Relaxed structures from a DFT study of C on Si's site at the Lomer edge dislocation in Si (Fd-3m)

They can include metastable forms and reference structures, such as a clean host or a free molecule. Learned potentials proposed many of the starting structures, and made any amorphous part.

The defect in the dipole's cell (CSi559), relaxed in r2SCAN:
560
Lattice="19.118 -19.3038 -1.9265 19.1181 19.3038 1.9234 0 0 15.3992" pbc="T T T"
Si 29.312 -4.397 -0.263
Si 27.386 -5.977 -0.052
Si 31.238 -5.977 -0.052
Si 19.186 -17.253 -0.003
Si 17.368 -15.858 -0.009
Si 21.206 -15.868 -0.002
Si 15.892 -11.681 -0.002
Si 19.624 -11.743 -0.002
Si 23.468 -11.73 -0.002
Si 12.125 -11.557 -0.002
Si 25.449 -10.364 -0.003
Si 10.194 -10.291 -0.001
Si 14.048 -10.293 -0.002
Si 17.781 -10.319 -0.002
Si 21.548 -10.347 -0.002
Si 8.272 -6.469 -0.001
Si 12.115 -6.469 -0.001
Si 15.828 -6.307 -0.001
Si 19.536 -6.193 -0.003
Si 23.402 -6.165 -0.005
Si 10.193 -5.235 -0.001
Si 6.488 -5.02 -0.001
Si 13.9 -5.02 -0.001
Si 17.583 -4.815 -0.002
Si 21.403 -4.807 -0.002
Si 25.299 -4.744 -0.008
Si 33.325 -4.745 -0.008
Si 9.001 -1.241 -0.001
Si 11.385 -1.241 -0.001
Si 5.401 -0.764 -0.001
Si 14.985 -0.764 -0.002
Si 1.522 -0.711 -0.001
Si 18.865 -0.711 -0.003
Si 22.751 -0.675 -0.007
Si 35.874 -0.674 -0.008
Si 26.767 -0.622 -0.049
Si 31.858 -0.622 -0.049
Si 29.313 -3.103 1.839
Si 18.841 -18.594 1.924
Si 17.569 -14.496 1.918
Si 21.39 -14.496 1.923
Si 19.523 -13.113 1.921
Si 23.393 -13.133 1.923
Si 15.823 -12.995 1.923
Si 10.194 -9.01 1.924
Si 14.049 -9.009 1.924
Si 17.784 -8.983 1.923
Si 21.553 -8.954 1.922
Si 25.465 -8.908 1.907
Si 29.312 -8.91 1.915
Si 8.261 -7.745 1.924
Si 12.126 -7.745 1.924
Si 15.894 -7.621 1.923
Si 19.63 -7.561 1.922
Si 23.473 -7.565 1.92
Si 27.399 -7.44 1.894
Si 10.193 -3.989 1.924
Si 6.58 -3.719 1.924
Si 13.807 -3.718 1.924
Si 17.394 -3.458 1.923
Si 21.225 -3.436 1.922
Si 25.178 -3.342 1.916
Si 33.447 -3.343 1.917
Si 8.504 -2.475 1.924
Si 11.883 -2.475 1.924
Si 4.981 -2.098 1.925
Si 15.406 -2.096 1.923
Si 19.206 -2.054 1.923
Si 23.07 -2.024 1.921
Si 35.554 -2.024 1.92
Si 27.08 -1.899 1.921
Si 31.545 -1.9 1.922
Si 7.935 1.897 1.924
Si 12.452 1.897 1.924
Si 3.93 2.022 1.924
Si 16.457 2.022 1.923
Si 20.32 2.051 1.921
Si 24.132 2.074 1.906
Si 34.492 2.074 1.904
Si 27.621 2.469 1.92
Si 31.004 2.469 1.922
Si 10.193 3.113 1.924
Si 6.039 3.345 1.924
Si 14.347 3.344 1.924
Si 18.299 3.437 1.923
Si 22.137 3.445 1.917
Si 25.704 3.719 1.921
Si 32.92 3.72 1.921
Si 29.312 3.982 1.917
Si 8.257 7.489 1.923
Si 12.13 7.488 1.924
Si 16.037 7.573 1.925
Si 19.883 7.56 1.923
Si 23.614 7.623 1.923
Si 27.381 7.746 1.922
Si 10.194 8.934 1.922
Si 14.056 8.94 1.924
Si 17.957 8.955 1.924
Si 21.725 8.984 1.923
Si 25.457 9.01 1.923
Si 23.677 12.996 1.923
Si 16.104 13.138 1.922
Si 19.969 13.11 1.923
Si 18.102 14.497 1.924
Si 21.921 14.488 1.924
Si 19.193 -17.25 3.849
Si 21.212 -15.864 3.849
Si 17.382 -15.846 3.848
Si 15.892 -11.682 3.848
Si 19.624 -11.744 3.848
Si 23.474 -11.722 3.843
Si 12.124 -11.56 3.848
Si 10.194 -10.292 3.849
Si 14.048 -10.295 3.848
Si 17.782 -10.32 3.848
Si 21.549 -10.346 3.847
Si 25.457 -10.35 3.839
Si 8.272 -6.47 3.849
Si 12.115 -6.469 3.849
Si 15.827 -6.308 3.848
Si 19.533 -6.193 3.847
Si 23.4 -6.163 3.846
Si 27.356 -6.027 3.841
Si 31.269 -6.028 3.841
Si 10.193 -5.236 3.849
Si 6.489 -5.021 3.849
Si 13.898 -5.021 3.848
Si 17.58 -4.814 3.848
Si 21.398 -4.806 3.847
Si 25.293 -4.736 3.844
Si 33.331 -4.737 3.845
Si 29.312 -4.569 3.808
Si 9.002 -1.241 3.849
Si 11.385 -1.241 3.849
Si 5.406 -0.764 3.85
Si 14.98 -0.763 3.848
Si 1.533 -0.709 3.85
Si 18.854 -0.709 3.848
Si 22.73 -0.67 3.846
Si 35.895 -0.67 3.845
Si 26.672 -0.548 3.845
Si 31.953 -0.548 3.845
Si 7.542 0.547 3.849
Si 12.844 0.547 3.849
Si 3.598 0.669 3.85
Si 16.788 0.67 3.848
Si 20.664 0.709 3.848
Si 24.539 0.76 3.846
Si 34.085 0.76 3.844
Si 28.122 1.244 3.848
Si 30.502 1.244 3.849
Si 10.193 4.576 3.849
Si 6.167 4.744 3.849
Si 14.22 4.743 3.849
Si 18.115 4.808 3.848
Si 21.938 4.807 3.843
Si 25.609 5.02 3.846
Si 33.015 5.021 3.846
Si 29.312 5.232 3.842
Si 8.231 6.041 3.849
Si 12.156 6.04 3.849
Si 16.111 6.17 3.849
Si 19.983 6.19 3.847
Si 23.683 6.309 3.847
Si 27.393 6.469 3.846
Si 31.231 6.47 3.845
Si 17.953 10.348 3.848
Si 21.722 10.321 3.848
Si 25.456 10.294 3.848
Si 14.041 10.395 3.834
Si 16.034 11.737 3.847
Si 19.875 11.742 3.848
Si 23.612 11.682 3.848
Si 12.107 11.863 3.821
Si 22.111 15.845 3.848
Si 18.281 15.868 3.848
Si 20.299 17.25 3.849
Si 18.841 -18.594 5.774
Si 17.57 -14.495 5.778
Si 21.395 -14.491 5.773
Si 19.524 -13.111 5.775
Si 23.4 -13.123 5.773
Si 15.824 -12.994 5.774
Si 10.194 -9.011 5.773
Si 14.049 -9.009 5.773
Si 17.783 -8.983 5.773
Si 21.552 -8.954 5.772
Si 25.454 -8.924 5.773
Si 29.312 -8.92 5.773
Si 8.261 -7.746 5.774
Si 12.125 -7.745 5.773
Si 15.893 -7.622 5.773
Si 19.628 -7.561 5.773
Si 23.471 -7.565 5.772
Si 27.381 -7.473 5.773
Si 10.193 -3.989 5.774
Si 6.582 -3.719 5.774
Si 13.806 -3.719 5.773
Si 17.391 -3.458 5.773
Si 21.219 -3.435 5.772
Si 25.167 -3.341 5.772
Si 33.458 -3.342 5.772
Si 29.313 -3.108 5.773
Si 8.504 -2.475 5.774
Si 11.883 -2.475 5.774
Si 4.983 -2.097 5.775
Si 15.403 -2.096 5.773
Si 19.201 -2.053 5.773
Si 23.061 -2.022 5.773
Si 35.563 -2.021 5.772
Si 27.062 -1.895 5.772
Si 31.563 -1.895 5.772
Si 7.936 1.899 5.774
Si 12.45 1.898 5.774
Si 3.934 2.023 5.775
Si 16.453 2.024 5.774
Si 20.313 2.053 5.773
Si 24.111 2.093 5.773
Si 34.514 2.094 5.771
Si 27.624 2.479 5.771
Si 31 2.479 5.772
Si 10.193 3.116 5.775
Si 6.041 3.347 5.775
Si 14.345 3.347 5.775
Si 18.294 3.439 5.775
Si 22.124 3.457 5.773
Si 25.702 3.721 5.772
Si 32.922 3.721 5.772
Si 29.313 3.993 5.772
Si 8.259 7.494 5.771
Si 12.129 7.493 5.771
Si 16.031 7.581 5.77
Si 19.882 7.559 5.773
Si 23.613 7.621 5.772
Si 27.382 7.743 5.772
Si 10.194 8.94 5.77
Si 14.048 8.954 5.766
Si 17.956 8.956 5.773
Si 21.724 8.984 5.773
Si 25.458 9.008 5.773
Si 23.679 12.995 5.773
Si 16.106 13.139 5.773
Si 19.972 13.11 5.773
Si 18.107 14.498 5.773
Si 21.925 14.488 5.773
Si 19.188 -17.252 7.699
Si 17.37 -15.857 7.704
Si 21.208 -15.865 7.697
Si 15.892 -11.68 7.699
Si 19.626 -11.741 7.698
Si 23.474 -11.722 7.702
Si 12.125 -11.556 7.699
Si 10.194 -10.291 7.699
Si 14.049 -10.292 7.699
Si 17.782 -10.319 7.698
Si 21.55 -10.344 7.698
Si 25.457 -10.35 7.706
Si 8.272 -6.47 7.699
Si 12.115 -6.469 7.698
Si 15.827 -6.308 7.698
Si 19.533 -6.193 7.698
Si 23.4 -6.164 7.698
Si 27.356 -6.027 7.705
Si 31.269 -6.028 7.705
Si 10.193 -5.236 7.699
Si 6.489 -5.021 7.699
Si 13.899 -5.02 7.699
Si 17.58 -4.815 7.698
Si 21.398 -4.805 7.698
Si 25.293 -4.736 7.699
Si 33.332 -4.737 7.7
Si 29.312 -4.569 7.739
Si 9.002 -1.241 7.699
Si 11.385 -1.242 7.699
Si 5.406 -0.764 7.7
Si 14.98 -0.763 7.698
Si 1.533 -0.709 7.7
Si 18.854 -0.709 7.699
Si 22.729 -0.67 7.7
Si 35.895 -0.67 7.698
Si 26.671 -0.547 7.698
Si 31.954 -0.547 7.698
Si 7.543 0.547 7.699
Si 12.843 0.547 7.699
Si 3.599 0.669 7.7
Si 16.788 0.67 7.698
Si 20.664 0.709 7.698
Si 24.539 0.76 7.7
Si 34.086 0.761 7.698
Si 28.123 1.245 7.694
Si 30.502 1.245 7.695
Si 10.194 4.58 7.699
Si 6.169 4.748 7.699
Si 14.218 4.747 7.699
Si 18.111 4.813 7.699
Si 21.937 4.808 7.703
Si 25.609 5.021 7.698
Si 33.015 5.021 7.698
Si 29.313 5.232 7.702
Si 8.232 6.046 7.699
Si 12.155 6.046 7.699
Si 16.105 6.179 7.7
Si 19.982 6.192 7.701
Si 23.682 6.309 7.698
Si 27.393 6.469 7.699
Si 31.232 6.47 7.699
Si 17.954 10.348 7.699
Si 21.723 10.321 7.698
Si 25.457 10.294 7.697
Si 14.052 10.38 7.699
Si 16.035 11.738 7.699
Si 19.877 11.742 7.698
Si 23.612 11.682 7.697
Si 12.126 11.831 7.7
Si 22.114 15.845 7.698
Si 18.287 15.868 7.699
Si 20.304 17.251 7.698
Si 18.829 -18.596 9.624
Si 17.57 -14.493 9.624
Si 21.39 -14.496 9.622
Si 19.524 -13.111 9.623
Si 23.393 -13.132 9.622
Si 15.823 -12.994 9.623
Si 10.194 -9.009 9.624
Si 14.05 -9.007 9.624
Si 17.784 -8.982 9.623
Si 21.554 -8.953 9.623
Si 25.465 -8.908 9.637
Si 29.312 -8.909 9.631
Si 8.261 -7.745 9.624
Si 12.126 -7.744 9.624
Si 15.894 -7.621 9.624
Si 19.63 -7.56 9.623
Si 23.473 -7.565 9.625
Si 10.193 -3.989 9.624
Si 6.58 -3.719 9.624
Si 13.807 -3.718 9.624
Si 17.394 -3.458 9.623
Si 21.224 -3.436 9.623
Si 25.177 -3.342 9.627
Si 33.448 -3.343 9.628
Si 8.504 -2.475 9.624
Si 11.883 -2.475 9.624
Si 4.981 -2.098 9.624
Si 15.406 -2.097 9.623
Si 19.206 -2.054 9.623
Si 23.069 -2.024 9.624
Si 35.555 -2.024 9.623
Si 27.078 -1.898 9.622
Si 31.547 -1.899 9.621
Si 7.935 1.898 9.624
Si 12.452 1.898 9.624
Si 3.931 2.023 9.625
Si 16.457 2.023 9.624
Si 20.319 2.052 9.624
Si 24.131 2.075 9.64
Si 34.494 2.076 9.638
Si 27.62 2.471 9.621
Si 31.004 2.47 9.623
Si 10.193 3.115 9.624
Si 6.04 3.347 9.623
Si 14.347 3.346 9.623
Si 18.297 3.438 9.623
Si 22.136 3.446 9.63
Si 25.704 3.72 9.623
Si 32.92 3.72 9.623
Si 29.312 3.982 9.627
Si 8.258 7.494 9.627
Si 12.129 7.493 9.627
Si 16.031 7.581 9.628
Si 19.881 7.562 9.624
Si 23.613 7.623 9.623
Si 27.381 7.747 9.623
Si 10.194 8.94 9.629
Si 14.048 8.954 9.633
Si 17.955 8.958 9.625
Si 21.724 8.985 9.623
Si 25.457 9.01 9.623
Si 23.679 12.995 9.622
Si 16.107 13.139 9.625
Si 19.972 13.11 9.624
Si 18.108 14.498 9.624
Si 21.925 14.488 9.623
Si 27.399 -7.44 9.651
Si 29.312 -3.098 9.705
Si 19.186 -17.254 11.548
Si 17.373 -15.853 11.547
Si 21.206 -15.867 11.547
Si 15.891 -11.68 11.548
Si 19.624 -11.743 11.548
Si 23.468 -11.73 11.547
Si 12.125 -11.556 11.548
Si 25.449 -10.364 11.548
Si 10.194 -10.29 11.549
Si 14.048 -10.292 11.548
Si 17.781 -10.319 11.548
Si 21.548 -10.347 11.547
Si 8.272 -6.469 11.549
Si 12.115 -6.468 11.549
Si 15.829 -6.307 11.549
Si 19.536 -6.193 11.548
Si 23.403 -6.165 11.549
Si 10.193 -5.235 11.549
Si 6.488 -5.02 11.549
Si 13.9 -5.02 11.549
Si 17.584 -4.815 11.547
Si 21.404 -4.807 11.547
Si 9.001 -1.241 11.549
Si 11.385 -1.241 11.549
Si 5.401 -0.764 11.55
Si 14.985 -0.764 11.548
Si 18.865 -0.711 11.549
Si 7.54 0.546 11.549
Si 12.846 0.546 11.548
Si 3.592 0.668 11.549
Si 16.795 0.669 11.548
Si 20.677 0.708 11.548
Si 28.126 1.243 11.548
Si 30.498 1.242 11.549
Si 10.193 4.576 11.549
Si 6.167 4.744 11.549
Si 14.22 4.743 11.549
Si 18.116 4.808 11.548
Si 21.937 4.809 11.549
Si 25.611 5.022 11.548
Si 33.014 5.022 11.547
Si 29.312 5.234 11.548
Si 8.231 6.041 11.549
Si 12.156 6.04 11.549
Si 16.112 6.17 11.548
Si 19.983 6.192 11.548
Si 23.683 6.31 11.547
Si 27.393 6.471 11.548
Si 31.231 6.472 11.547
Si 17.952 10.349 11.55
Si 21.722 10.322 11.548
Si 25.456 10.295 11.548
Si 19.875 11.743 11.549
Si 23.611 11.683 11.548
Si 22.111 15.845 11.548
Si 18.282 15.868 11.549
Si 20.3 17.25 11.548
Si 27.386 -5.976 11.598
Si 31.239 -5.976 11.598
Si 25.3 -4.742 11.553
Si 33.325 -4.743 11.553
Si 1.523 -0.711 11.55
Si 22.75 -0.674 11.553
Si 35.875 -0.673 11.551
Si 26.767 -0.62 11.592
Si 31.857 -0.621 11.591
Si 24.582 0.727 11.571
Si 34.042 0.728 11.569
Si 14.041 10.396 11.564
Si 16.033 11.738 11.552
Si 12.106 11.864 11.578
Si 29.313 -4.396 11.805
Si 18.828 -18.597 13.471
Si 17.569 -14.494 13.471
Si 21.389 -14.497 13.472
Si 19.523 -13.112 13.472
Si 23.393 -13.134 13.472
Si 15.822 -12.994 13.473
Si 10.194 -9.009 13.474
Si 14.05 -9.008 13.473
Si 17.783 -8.983 13.473
Si 21.551 -8.956 13.472
Si 25.449 -8.932 13.472
Si 29.312 -8.916 13.472
Si 8.261 -7.745 13.474
Si 12.126 -7.744 13.473
Si 15.894 -7.621 13.473
Si 19.628 -7.561 13.472
Si 23.47 -7.57 13.472
Si 27.371 -7.477 13.473
Si 10.193 -3.989 13.474
Si 6.577 -3.718 13.474
Si 13.811 -3.717 13.473
Si 17.407 -3.458 13.472
Si 21.254 -3.436 13.472
Si 25.26 -3.349 13.472
Si 33.365 -3.349 13.472
C 29.313 -3.231 13.471
Si 8.502 -2.475 13.473
Si 11.885 -2.475 13.474
Si 4.973 -2.098 13.474
Si 15.413 -2.097 13.473
Si 19.224 -2.054 13.472
Si 27.33 -2.071 13.47
Si 31.294 -2.072 13.471
Si 23.113 -2.024 13.472
Si 35.511 -2.024 13.471
Si 7.934 1.897 13.473
Si 12.453 1.896 13.473
Si 3.929 2.021 13.474
Si 16.459 2.021 13.473
Si 20.321 2.05 13.472
Si 24.126 2.079 13.473
Si 34.499 2.08 13.471
Si 27.623 2.474 13.471
Si 31.002 2.473 13.472
Si 10.193 3.113 13.473
Si 6.038 3.345 13.473
Si 14.348 3.344 13.473
Si 18.299 3.437 13.473
Si 22.134 3.45 13.473
Si 25.704 3.72 13.472
Si 32.92 3.72 13.472
Si 29.313 3.987 13.472
Si 8.258 7.489 13.474
Si 12.13 7.488 13.474
Si 16.037 7.573 13.473
Si 19.883 7.56 13.473
Si 23.614 7.623 13.472
Si 27.381 7.747 13.472
Si 10.194 8.935 13.476
Si 14.056 8.94 13.474
Si 17.957 8.955 13.474
Si 21.725 8.985 13.473
Si 25.457 9.01 13.473
Si 23.677 12.997 13.473
Si 16.104 13.138 13.476
Si 19.969 13.11 13.474
Si 18.102 14.497 13.474
Si 21.921 14.488 13.473
Si 7.54 0.546 15.398
Si 12.846 0.546 15.398
Si 3.591 0.668 15.399
Si 16.795 0.668 15.397
Si 20.678 0.707 15.396
Si 24.584 0.726 15.374
Si 34.041 0.727 15.372
Si 28.126 1.241 15.393
Si 30.499 1.24 15.395
Si 10.193 4.575 15.398
Si 6.166 4.743 15.398
Si 14.221 4.742 15.398
Si 18.117 4.807 15.398
Si 21.938 4.809 15.397
Si 25.611 5.022 15.396
Si 33.013 5.022 15.396
Si 29.313 5.234 15.396
Si 8.23 6.039 15.398
Si 12.156 6.038 15.398
Si 16.112 6.17 15.398
Si 19.983 6.191 15.398
Si 23.684 6.309 15.397
Si 27.393 6.471 15.397
Si 31.231 6.472 15.396
Si 17.955 10.346 15.399
Si 21.723 10.321 15.398
Si 25.456 10.295 15.397
Si 14.057 10.371 15.398
Si 16.037 11.733 15.399
Si 19.877 11.742 15.398
Si 23.612 11.683 15.397
Si 12.135 11.827 15.399
Si 22.098 15.846 15.398
Si 18.251 15.868 15.398
Si 20.281 17.25 15.398
